Relaxed structures: amorphous Ti85Te15 oxide

A learned potential made each cell by melting and quenching, and DFT then relaxed it at 0 K.

A cell of the glass, with its volume free (O66Te5Ti28), relaxed in r2SCAN+rVV10:
99
Lattice="10.5381 0 0 0 10.5381 0 0 0 10.5381" pbc="T T T"
O 5.971 2.615 0.014
O 8.777 3.553 0.047
O 5.079 8.157 0.073
O 2.93 3.857 0.206
O 9.41 0.046 0.277
Ti 1.236 10.469 0.36
O 1.783 1.724 0.653
O 2.941 9.878 0.708
Ti 3.765 5.503 0.991
O 2.523 6.721 1.078
O 9.625 5.59 1.358
O 7.38 7.363 1.404
Te 6.059 1.137 1.505
O 7.009 4.595 1.659
O 4.211 1.572 1.883
Ti 2.634 2.906 1.855
Ti 9.914 3.787 1.857
O 0.632 10.061 2.05
O 9.43 2.01 2.14
Ti 5.895 8.074 2.122
Ti 9.462 0.253 2.31
O 1.097 3.788 2.279
O 4.943 6.539 2.303
O 5.241 9.933 2.263
O 7.814 9.954 2.306
O 3.881 4.274 2.435
Ti 8.243 6.026 2.396
Te 1.429 7.692 2.669
Ti 3.527 10.495 2.922
O 2.978 8.718 3.097
O 2.15 1.487 3.288
O 9.191 4.352 3.53
Ti 5.356 4.906 3.522
O 1.843 6.111 3.639
O 9.041 7.128 3.708
O 7.108 1.208 3.916
O 6.61 8.315 3.922
O 6.926 5.747 3.961
O 9.419 10.303 4.19
O 5.591 3.264 4.26
Ti 7.584 9.953 4.259
O 0.825 8.442 4.443
O 4.189 0.392 4.515
O 4.338 5.677 4.869
O 0.129 2.592 4.978
Ti 7.81 7.055 5.045
Te 1.842 1.859 5.18
O 2.879 3.51 5.164
Ti 2.322 5.463 5.245
Ti 6.49 2.127 5.332
Ti 9.511 4.033 5.286
Ti 10.295 9.134 5.637
O 4.789 8.607 5.848
O 6.637 0.029 5.938
O 7.904 3.172 5.894
O 8.385 8.738 5.875
O 0.656 4.937 5.957
O 8.657 5.633 6.01
O 2.705 7.134 6.058
Ti 4.791 6.904 6.273
Ti 4.569 10.359 6.289
O 0.355 0.149 6.385
O 6.596 6.748 6.618
O 5.05 1.858 6.738
O 5.637 4.487 6.872
O 2.876 10.522 6.874
Ti 4.031 3.598 7.053
O 0.778 8.318 7.177
Ti 7.391 4.875 7.3
O 2.867 5.116 7.277
O 2.127 2.808 7.579
Ti 7.283 9.831 7.636
O 9.568 4.05 7.664
Ti 1.393 10.027 7.805
Ti 1 4.478 7.875
Ti 2.263 7.213 7.862
O 4.415 6.986 8.138
O 5.266 10.104 8.098
O 9.152 9.674 8.255
O 7.281 0.921 8.381
O 7.318 3.352 8.563
O 1.106 6.087 8.712
O 2.831 8.815 8.746
O 4.311 3.187 8.764
O 7.028 8.4 8.822
Ti 5.53 1.569 8.859
Te 9.232 2.651 8.978
O 7.301 5.727 9.034
O 1.17 0.772 9.098
Ti 5.875 7.037 9.269
O 3.741 0.987 9.396
Ti 2.464 2.406 9.443
O 0.611 3.402 9.418
Ti 4.139 9.615 9.843
O 0.621 8.893 9.898
Te 9.263 8.883 9.948
O 5.246 5.478 10.341
O 5.811 0.177 10.425
Ti 6.814 4.291 10.417

A cell of the glass, with its volume free (O66Te5Ti28), relaxed in r2SCAN+rVV10:
99
Lattice="10.6585 0 0 0 10.6585 0 0 0 10.6585" pbc="T T T"
O 2.687 7.85 0
O 5.263 3.941 0.104
O 6.628 5.878 0.113
O 2.931 5.292 0.317
O 0.048 8.026 0.316
Ti 4.482 2.324 0.353
O 7.836 3.213 0.495
Ti 1.395 6.879 0.682
O 0.656 10.6 0.663
Ti 4.751 5.824 0.754
O 5.265 7.727 0.832
Te 9.677 3.529 1.163
Ti 4.878 9.567 1.167
O 5.194 0.912 1.446
O 1.081 3.738 1.374
O 8.176 7.722 1.436
O 3.694 2.978 1.901
O 9.647 1.863 2.028
Ti 0.155 0.384 2.317
O 6.507 9.722 2.348
O 3.589 9.317 2.375
O 4.647 5.658 2.542
O 1.787 7.099 2.493
O 1.624 1.417 2.638
O 9.392 9.706 2.865
Ti 6.233 0.79 3.098
Te 7.925 8.512 3.14
Te 2.316 3.048 3.165
O 7.155 2.363 3.301
Te 7.013 4.382 3.313
Ti 2.447 8.398 3.54
O 1.105 9.73 3.482
O 7.508 6.162 4.02
O 7.779 0.293 4.343
O 9.571 7.647 4.3
O 3.397 2.086 4.44
O 3.924 7.514 4.438
O 8.527 3.94 4.505
Ti 4.363 5.697 4.524
O 5.363 0.508 4.579
O 10.259 0.896 4.579
O 5.628 4.272 4.576
O 0.126 5.217 4.844
Ti 10.45 9.311 4.774
Ti 8.559 1.944 4.86
Ti 9.11 5.976 5.028
O 1.251 8.013 5.198
O 2.907 5.045 5.296
O 3.472 9.768 5.534
O 6.148 8.902 5.639
Ti 3.908 1.015 5.789
O 1.199 2.895 5.809
Ti 6.914 10.476 6.014
O 7.041 1.993 6.08
Ti 4.469 8.404 6.106
O 8.686 9.46 6.139
Ti 1.182 4.689 6.172
Ti 0.52 1.194 6.296
O 5.166 6.349 6.296
O 0.453 9.916 6.447
O 9.397 1.889 6.603
O 8.795 6.371 6.742
O 2.397 0.889 6.871
O 5.324 0.593 7.092
O 4.141 2.706 7.142
Ti 1.282 8.147 7.061
O 0.908 6.278 7.258
O 3.064 7.586 7.329
O 10.187 4.301 7.475
Ti 6.062 2.39 7.613
Te 4.351 5.42 7.763
O 4.963 8.955 8.016
Ti 8.754 9.151 7.99
O 7.322 10.384 7.963
Ti 2.513 2.333 8.131
O 5.937 4.369 8.144
O 0.59 1.762 8.168
O 10.362 8.019 8.244
Ti 9.624 2.817 8.292
O 1.979 4.055 8.285
Ti 9.83 6.103 8.255
O 7.746 2.775 8.526
O 1.858 9.296 8.652
O 7.938 7.783 8.998
Ti 5.701 10.407 8.996
Ti 3.485 8.427 9.092
O 4.581 6.607 9.223
O 9.628 10.263 9.173
O 5.508 1.613 9.383
O 8.668 5.147 9.369
Ti 7.158 4.255 9.835
Ti 0.399 9.465 9.913
O 2.882 2.394 9.975
O 0.576 5.651 10.022
O 10.369 3.045 10.112
O 4.092 9.99 10.12
Ti 1.661 4.186 10.261
O 6.565 9.567 10.392
Ti 7.084 7.728 10.616
